Relaxed surfaces of Sc4Si3Y3TeNa (P4/nmm)

Miller indices refer to the conventional cell with roughly a = 4.3 Å, c = 31.4 Å. A slab's termination, or an adsorbate's site, needn't be the most stable one. Unless it was free, the lattice is the bulk crystal's, which may come from another functional.

A (001) slab (2 Na, 8 Sc, 6 Si, 2 Te and 6 Y atoms, net moment 1 μB), relaxed in r2SCAN:
24
Lattice="4.3013 0 0 0 4.3013 0 0 0 46.5598" pbc="T T F"
Na 3.226 1.075 7.64
Te 3.226 3.226 9.769
Sc 3.226 1.075 11.84
Sc 1.075 3.226 11.841
Si 3.226 3.226 13.724
Y 1.075 1.075 14.488
Y 3.226 3.226 16.728
Si 1.075 1.075 17.499
Sc 3.226 1.075 19.442
Sc 1.075 3.226 19.442
Si 1.075 1.075 21.382
Y 3.226 3.226 22.165
Y 1.075 1.075 24.395
Si 3.226 3.226 25.178
Sc 3.226 1.075 27.118
Sc 1.075 3.226 27.118
Si 3.226 3.226 29.061
Y 1.075 1.075 29.832
Y 3.226 3.226 32.072
Si 1.075 1.075 32.836
Sc 3.226 1.075 34.719
Sc 1.075 3.226 34.719
Te 1.075 1.075 36.791
Na 1.075 3.226 38.92

A (101) slab (6 Na, 24 Sc, 18 Si, 6 Te and 18 Y atoms, net moment 4.3 μB), relaxed in r2SCAN with the first 30 atoms held:
72
Lattice="4.3013 0 0 0 31.5544 0 0 0 29.0582" pbc="T T F"
Sc 1.075 18.658 11.911
Si 1.075 4.399 12.12
Y 3.226 21.256 12.269
Y 1.075 7.366 12.528
Si 3.226 24.224 12.677
Sc 3.226 9.965 12.886
Sc 1.075 26.143 12.941
Si 3.226 28.059 13.205
Na 3.226 14.165 13.464
Y 3.226 31.044 13.615
Te 1.075 16.244 13.75
Sc 1.075 2.187 13.987
Sc 3.226 18.365 14.042
Si 1.075 20.167 14.29
Y 3.226 4.878 14.357
Y 1.075 23.159 14.701
Si 3.226 7.87 14.769
Sc 1.075 9.672 15.016
Sc 3.226 25.85 15.072
Te 3.226 11.793 15.308
Y 1.075 28.547 15.443
Na 1.075 13.872 15.594
Si 1.075 31.532 15.853
Sc 3.226 1.894 16.117
Sc 1.075 18.072 16.172
Si 1.075 3.812 16.381
Y 3.226 20.67 16.53
Y 1.075 6.78 16.789
Si 3.226 23.638 16.938
Sc 3.226 9.379 17.147
Na 3.226 16.912 6.782
Sc 1.075 19.562 7.471
Y 3.226 22.068 8.164
Sc 1.075 26.821 8.578
Si 3.226 24.888 8.677
Te 1.075 17.052 9.2
Si 3.226 28.649 9.227
Y 3.226 31.549 9.518
Sc 1.075 2.75 9.747
Sc 3.226 19.066 9.676
Si 1.075 20.894 9.979
Y 3.226 5.42 10.279
Na 1.075 14.255 10.35
Sc 1.075 9.984 10.468
Y 1.075 23.848 10.523
Si 3.226 8.306 10.694
Te 3.226 12.159 10.812
Sc 3.226 26.478 10.829
Y 1.075 29.098 11.259
Si 1.075 0.551 11.555
Sc 3.226 2.454 11.883
Sc 1.075 25.582 17.175
Si 3.226 27.486 17.503
Y 3.226 30.493 17.799
Sc 1.075 1.559 18.23
Te 1.075 15.877 18.246
Si 1.075 19.731 18.364
Y 3.226 4.188 18.535
Sc 3.226 18.053 18.59
Na 3.226 13.781 18.708
Y 1.075 22.616 18.779
Si 3.226 7.142 19.079
Sc 3.226 25.286 19.311
Sc 1.075 8.971 19.382
Y 1.075 28.042 19.54
Si 1.075 30.942 19.832
Te 3.226 10.985 19.858
Si 1.075 3.148 20.381
Sc 3.226 1.216 20.48
Y 1.075 5.969 20.894
Sc 3.226 8.474 21.587
Na 1.075 11.125 22.276

A (101) slab (10 Na, 40 Sc, 30 Si, 10 Te and 30 Y atoms, net moment 6.6 μB), relaxed in r2SCAN with the first 30 atoms held:
120
Lattice="4.3013 0 0 0 31.5544 0 0 0 37.5805" pbc="T T F"
Sc 1.075 18.072 16.172
Si 1.075 3.812 16.381
Y 3.226 20.67 16.53
Y 1.075 6.78 16.789
Si 3.226 23.638 16.938
Sc 3.226 9.379 17.147
Sc 1.075 25.556 17.202
Si 3.226 27.473 17.466
Na 3.226 13.578 17.725
Y 3.226 30.458 17.877
Te 1.075 15.657 18.011
Sc 1.075 1.601 18.248
Sc 3.226 17.778 18.303
Y 3.226 4.291 18.618
Si 1.075 19.581 18.551
Si 3.226 7.283 19.03
Y 1.075 22.572 18.962
Sc 1.075 9.085 19.278
Sc 3.226 25.263 19.333
Te 3.226 11.207 19.569
Y 1.075 27.96 19.704
Na 1.075 13.285 19.856
Si 1.075 30.945 20.115
Sc 3.226 1.307 20.378
Sc 1.075 17.485 20.433
Si 1.075 3.226 20.642
Y 3.226 20.084 20.791
Y 1.075 6.194 21.051
Si 3.226 23.051 21.199
Sc 3.226 8.792 21.408
Na 3.226 17.116 6.568
Sc 1.075 19.693 7.38
Y 3.226 22.177 8.153
Sc 1.075 26.839 8.724
Si 3.226 24.942 8.828
Te 1.075 17.071 9.045
Na 1.075 13.965 9.395
Si 3.226 28.622 9.392
Sc 3.226 19.11 9.531
Y 3.226 31.505 9.617
Sc 1.075 2.687 9.813
Si 1.075 20.945 9.911
Y 3.226 5.348 10.315
Sc 1.075 9.768 10.303
Te 3.226 11.993 10.349
Y 1.075 23.87 10.639
Si 3.226 8.173 10.722
Sc 3.226 26.474 11.025
Y 1.075 29.07 11.419
Si 1.075 0.516 11.647
Sc 1.075 18.689 11.706
Sc 3.226 2.418 11.957
Si 1.075 4.363 12.144
Y 3.226 21.262 12.248
Na 3.226 14.213 12.521
Y 1.075 7.345 12.654
Sc 3.226 10.009 12.711
Si 3.226 24.219 12.839
Sc 1.075 26.13 13.183
Si 3.226 28.044 13.409
Te 1.075 16.29 13.493
Y 3.226 31.03 13.733
Sc 3.226 18.346 13.949
Sc 1.075 2.173 14.05
Si 1.075 20.156 14.219
Y 3.226 4.866 14.417
Si 3.226 7.917 14.779
Y 1.075 23.12 14.755
Sc 1.075 9.757 15.005
Te 3.226 11.887 15.115
Sc 3.226 25.826 15.178
Na 1.075 14.021 15.331
Y 1.075 28.557 15.541
Si 1.075 31.532 15.891
Sc 3.226 1.898 16.147
Sc 1.075 24.966 21.433
Si 3.226 26.886 21.689
Y 3.226 29.862 22.04
Na 3.226 12.843 22.25
Sc 1.075 1.037 22.402
Te 1.075 14.977 22.465
Sc 3.226 17.107 22.575
Y 3.226 3.743 22.826
Si 1.075 18.947 22.801
Y 1.075 21.998 23.163
Si 3.226 6.708 23.361
Sc 3.226 24.691 23.531
Sc 1.075 8.518 23.631
Y 1.075 27.388 23.847
Te 3.226 10.574 24.088
Si 1.075 30.374 24.172
Sc 3.226 0.734 24.398
Si 1.075 2.645 24.742
Sc 1.075 16.855 24.869
Y 3.226 19.518 24.926
Na 1.075 12.65 25.06
Y 1.075 5.602 25.333
Si 3.226 22.501 25.436
Sc 1.075 24.445 25.624
Sc 3.226 8.175 25.874
Si 3.226 26.348 25.934
Y 3.226 29.348 26.161
Sc 1.075 0.39 26.556
Y 3.226 2.993 26.941
Si 1.075 18.69 26.858
Te 1.075 14.871 27.231
Sc 3.226 17.096 27.278
Y 1.075 21.515 27.266
Si 3.226 5.919 27.67
Sc 3.226 24.176 27.768
Sc 1.075 7.754 28.05
Y 1.075 26.913 27.963
Na 3.226 12.898 28.185
Si 1.075 29.796 28.188
Te 3.226 9.793 28.535
Si 1.075 1.922 28.753
Sc 3.226 0.025 28.857
Y 1.075 4.687 29.428
Sc 3.226 7.171 30.2
Na 1.075 9.748 31.012

A (112) slab (8 Na, 32 Sc, 24 Si, 8 Te and 24 Y atoms, net moment 6.9 μB), relaxed in r2SCAN with the first 37 atoms held:
96
Lattice="6.0829 0 0 0 31.8462 0 0 0 27.1646" pbc="T T F"
Na 1.521 13.599 11.368
Na 4.562 13.599 11.368
Y 3.041 6.573 11.55
Y 0 22.801 11.609
Si 0 7.362 11.703
Si 3.041 23.566 11.758
Sc 1.521 1.441 12.101
Sc 4.562 1.441 12.101
Sc 1.521 17.761 12.178
Sc 4.562 17.761 12.178
Te 0 11.249 12.46
Si 3.041 27.366 12.498
Y 0 28.14 12.648
Y 3.041 30.324 13.073
Si 0 31.098 13.224
Te 3.041 15.369 13.262
Sc 1.521 8.857 13.544
Sc 4.562 8.857 13.544
Sc 1.521 25.177 13.621
Sc 4.562 25.177 13.621
Si 0 3.051 13.963
Si 3.041 19.256 14.018
Y 3.041 3.816 14.112
Y 0 20.045 14.172
Na 1.521 13.018 14.353
Na 4.562 13.018 14.353
Y 0 5.992 14.535
Y 3.041 22.22 14.595
Si 3.041 6.781 14.689
Si 0 22.985 14.744
Sc 1.521 0.86 15.086
Sc 4.562 0.86 15.086
Sc 1.521 17.18 15.163
Sc 4.562 17.18 15.163
Te 3.041 10.668 15.445
Si 0 26.785 15.483
Y 3.041 27.559 15.634
Sc 1.503 26.325 7.701
Sc 4.58 26.325 7.701
Na 1.586 14.627 7.831
Na 4.497 14.627 7.831
Si 0 4.169 8.215
Si 3.041 20.478 8.185
Y 3.041 4.898 8.378
Y 0 21.208 8.394
Y 0 7.028 8.768
Si 3.041 7.737 8.833
Y 3.041 23.363 8.805
Si 0 24.133 8.814
Sc 1.498 2.018 9.137
Sc 4.585 2.018 9.137
Sc 1.576 18.38 9.081
Sc 4.507 18.38 9.081
Te 3.041 12.011 9.269
Si 0 27.936 9.548
Y 3.041 28.673 9.826
Te 0 16.009 10.167
Y 0 30.86 10.249
Sc 1.568 9.543 10.329
Sc 4.515 9.543 10.329
Si 3.041 31.671 10.25
Sc 1.513 25.754 10.678
Sc 4.57 25.754 10.678
Si 3.041 3.598 11.015
Si 0 19.835 11.013
Y 0 4.361 11.208
Y 3.041 20.609 11.215
Y 0 29.783 15.97
Si 3.041 30.542 16.173
Te 0 14.732 16.406
Sc 1.508 8.323 16.612
Sc 4.575 8.323 16.612
Sc 1.569 24.586 16.729
Sc 4.514 24.586 16.729
Si 3.041 2.444 16.929
Y 0 3.247 16.931
Si 0 18.691 17.039
Y 3.041 19.489 17.025
Y 3.041 5.411 17.324
Y 0 21.664 17.369
Si 3.041 22.326 17.52
Si 0 6.133 17.603
Sc 1.499 0.256 18.048
Sc 4.584 0.256 18.048
Na 1.536 12.496 18.136
Na 4.547 12.496 18.136
Sc 1.535 16.584 18.203
Sc 4.548 16.584 18.203
Si 3.041 26.434 18.304
Y 0 27.086 18.406
Te 0 9.894 18.787
Y 3.041 29.23 18.828
Si 0 29.95 18.96
Sc 1.495 7.424 19.55
Sc 4.588 7.424 19.55
Te 3.041 14.638 19.708

A (111) slab (8 Na, 32 Sc, 24 Si, 8 Te and 24 Y atoms, net moment 5.9 μB), relaxed in r2SCAN with the first 34 atoms held:
96
Lattice="6.0829 0 0 3.0415 31.4075 0 0 0 27.1822" pbc="T T F"
Si 3.041 4.714 11.42
Y 6.083 5.49 11.496
Y 3.041 7.695 11.71
Si 6.083 8.495 11.788
Sc 4.562 26.412 12.003
Sc 7.604 26.412 12.003
Te 6.083 12.437 12.172
Te 3.041 16.614 12.578
Sc 1.521 2.639 12.746
Sc 4.562 2.639 12.746
Si 3.041 20.556 12.962
Y 6.083 21.356 13.039
Y 3.041 23.562 13.254
Si 6.083 24.337 13.329
Sc 1.521 10.159 13.478
Sc 4.562 10.159 13.478
Si 6.083 28.19 13.704
Y 3.041 28.975 13.781
Na 1.521 14.378 13.888
Na 4.562 14.378 13.888
Y 6.083 31.19 13.996
Si 6.083 0.566 14.072
Sc 4.562 18.598 14.299
Sc 7.604 18.598 14.299
Si 6.083 4.419 14.447
Y 3.041 5.195 14.523
Y 6.083 7.401 14.737
Si 3.041 8.201 14.815
Sc 4.562 26.118 15.031
Sc 7.604 26.118 15.031
Te 3.041 12.143 15.199
Te 6.083 16.32 15.605
Sc 1.521 2.344 15.773
Sc 4.562 2.344 15.773
Na 4.539 16.895 6.173
Na 7.627 16.895 6.173
Si 6.083 28.78 7.891
Y 3.041 29.527 7.988
Y 3.041 0.251 8.212
Sc 4.571 19.475 8.176
Sc 7.595 19.475 8.176
Si 6.083 0.944 8.26
Si 6.083 5.086 8.604
Y 3.041 5.755 8.68
Y 6.083 7.921 8.869
Si 3.041 8.604 8.925
Te 3.041 12.622 8.866
Sc 4.584 26.729 8.998
Sc 7.582 26.729 8.998
Te 6.083 17.087 9.205
Sc 1.469 2.916 9.625
Sc 4.614 2.916 9.625
Si 6.083 20.939 9.974
Y 3.041 21.685 10.218
Sc 1.576 10.525 10.267
Sc 4.507 10.525 10.267
Na 1.529 14.694 10.346
Na 4.554 14.694 10.346
Si 3.041 24.667 10.318
Y 6.083 23.865 10.395
Si 3.041 28.461 10.727
Y 6.083 29.235 10.859
Y 6.083 0.068 11.079
Si 3.041 0.862 11.088
Sc 4.571 18.854 11.19
Sc 7.595 18.854 11.19
Si 6.083 20.248 15.999
Y 3.041 21.038 15.988
Y 6.083 23.301 16.181
Si 3.041 24.07 16.307
Sc 1.508 9.896 16.589
Sc 4.575 9.896 16.589
Y 6.083 28.703 16.645
Si 3.041 27.901 16.714
Y 3.041 30.917 16.863
Si 3.041 0.261 17.073
Y 6.083 4.863 17.388
Si 3.041 4.089 17.451
Na 1.522 14.042 17.514
Na 4.561 14.042 17.514
Sc 4.507 18.251 17.503
Sc 7.659 18.251 17.503
Y 3.041 7.066 17.569
Si 6.083 7.798 17.772
Sc 4.585 25.822 18.029
Sc 7.581 25.822 18.029
Te 6.083 11.62 18.626
Sc 1.539 2.024 18.776
Sc 4.544 2.024 18.776
Si 3.041 20.209 18.814
Te 3.041 16.182 18.883
Y 6.083 20.901 18.87
Y 3.041 23.043 19.055
Si 6.083 23.775 19.147
Sc 1.495 9.249 19.603
Sc 4.588 9.249 19.603

A (102) slab (6 Na, 24 Sc, 18 Si, 6 Te and 18 Y atoms, net moment 3.6 μB), relaxed in r2SCAN with the first 28 atoms held:
72
Lattice="4.3013 0 0 0 32.4219 0 0 0 27.6725" pbc="T T F"
Sc 3.226 9.556 11.728
Sc 1.075 1.7 11.797
Sc 3.226 26.157 11.836
Sc 1.075 18.301 11.904
Y 3.226 4.319 12.518
Y 3.226 20.83 12.6
Y 1.075 28.781 12.558
Na 3.226 13.643 12.853
Si 3.226 7.231 13.319
Te 1.075 15.666 13.41
Si 3.226 23.719 13.395
Si 1.075 31.687 13.357
Sc 1.075 8.985 13.802
Sc 3.226 1.13 13.871
Sc 1.075 25.586 13.909
Sc 3.226 17.731 13.978
Si 1.075 2.997 14.385
Te 3.226 11.049 14.37
Si 3.226 27.451 14.422
Si 1.075 19.485 14.461
Na 1.075 13.072 14.927
Y 1.075 5.885 15.179
Y 3.226 30.356 15.222
Y 1.075 22.396 15.262
Sc 1.075 0.559 15.944
Sc 3.226 8.414 15.875
Sc 3.226 25.015 15.983
Sc 1.075 17.16 16.052
Na 3.226 17.207 6.594
Sc 1.075 19.732 7.637
Sc 1.075 2.666 7.77
Sc 3.226 27.245 7.804
Y 3.226 5.273 8.567
Y 3.226 22.084 8.682
Y 1.075 29.82 8.652
Te 1.075 17.008 9.018
Sc 1.075 9.774 9.331
Si 1.075 0.325 9.379
Si 3.226 8.089 9.392
Si 3.226 24.896 9.399
Na 1.075 14.053 9.691
Sc 3.226 2.09 9.756
Sc 3.226 18.932 9.753
Sc 1.075 26.627 9.787
Te 3.226 11.928 9.907
Si 1.075 4.081 10.219
Si 1.075 20.721 10.29
Si 3.226 28.593 10.281
Y 1.075 6.965 11.138
Y 1.075 23.551 11.248
Y 3.226 31.462 11.195
Y 3.226 3.185 16.517
Y 1.075 27.685 16.533
Y 3.226 19.736 16.606
Si 3.226 6.009 17.505
Si 3.226 22.65 17.546
Si 1.075 30.597 17.527
Te 1.075 14.763 17.85
Sc 1.075 7.788 18.028
Na 3.226 12.645 18.045
Sc 3.226 0.219 18.227
Si 1.075 1.951 18.241
Sc 1.075 24.743 18.28
Si 3.226 26.481 18.291
Sc 3.226 16.905 18.436
Si 1.075 18.578 18.409
Te 3.226 9.719 18.756
Y 1.075 21.365 18.937
Y 3.226 29.243 18.883
Y 1.075 4.643 19.134
Sc 3.226 7.02 20.156
Na 1.075 9.555 21.176

A (102) slab (6 Na, 24 Sc, 18 Si, 6 Te and 18 Y atoms, net moment 3.4 μB), relaxed in r2SCAN with the first 28 atoms held:
72
Lattice="4.3013 0 0 0 32.4219 0 0 0 27.7029" pbc="T T F"
Sc 3.226 8.414 11.69
Sc 1.075 0.559 11.759
Sc 3.226 25.015 11.797
Sc 1.075 17.16 11.866
Y 3.226 3.178 12.479
Y 1.075 27.64 12.519
Y 3.226 19.689 12.562
Na 3.226 12.502 12.815
Si 3.226 6.09 13.281
Si 1.075 30.545 13.319
Te 1.075 14.525 13.371
Si 3.226 22.577 13.357
Sc 1.075 7.844 13.763
Sc 3.226 32.41 13.832
Sc 3.226 16.589 13.94
Sc 1.075 24.445 13.871
Si 1.075 1.856 14.346
Te 3.226 9.908 14.331
Si 1.075 18.343 14.422
Si 3.226 26.31 14.384
Na 1.075 11.931 14.888
Y 1.075 4.744 15.141
Y 1.075 21.255 15.224
Y 3.226 29.215 15.183
Sc 3.226 7.273 15.837
Sc 3.226 23.874 15.944
Sc 1.075 31.84 15.906
Sc 1.075 16.019 16.013
Na 3.226 16.066 6.551
Sc 1.075 18.588 7.597
Sc 3.226 26.08 7.761
Y 3.226 20.94 8.639
Y 1.075 28.682 8.589
Y 3.226 4.207 8.803
Te 1.075 15.869 8.976
Si 3.226 6.992 9.334
Sc 1.075 8.665 9.306
Si 3.226 23.744 9.366
Sc 3.226 0.81 9.463
Si 1.075 31.48 9.469
Na 1.075 12.933 9.682
Sc 3.226 17.79 9.714
Sc 1.075 25.486 9.754
Te 3.226 10.811 9.888
Si 1.075 2.911 10.183
Si 1.075 19.579 10.249
Si 3.226 27.439 10.227
Y 1.075 5.833 11.135
Y 1.075 22.407 11.208
Y 3.226 30.303 11.18
Y 3.226 2.026 16.495
Y 1.075 26.552 16.523
Y 3.226 18.6 16.568
Si 3.226 4.854 17.454
Si 3.226 21.522 17.52
Si 1.075 29.416 17.475
Te 1.075 13.622 17.815
Sc 3.226 31.369 17.949
Sc 1.075 6.643 17.989
Na 3.226 11.5 18.021
Sc 1.075 23.623 18.24
Si 3.226 25.375 18.233
Si 1.075 0.69 18.337
Sc 3.226 15.768 18.397
Si 1.075 17.441 18.369
Te 3.226 8.564 18.727
Y 1.075 20.226 18.9
Y 1.075 3.493 19.064
Y 3.226 28.173 19.114
Sc 1.075 30.775 19.942
Sc 3.226 5.845 20.106
Na 1.075 8.367 21.152
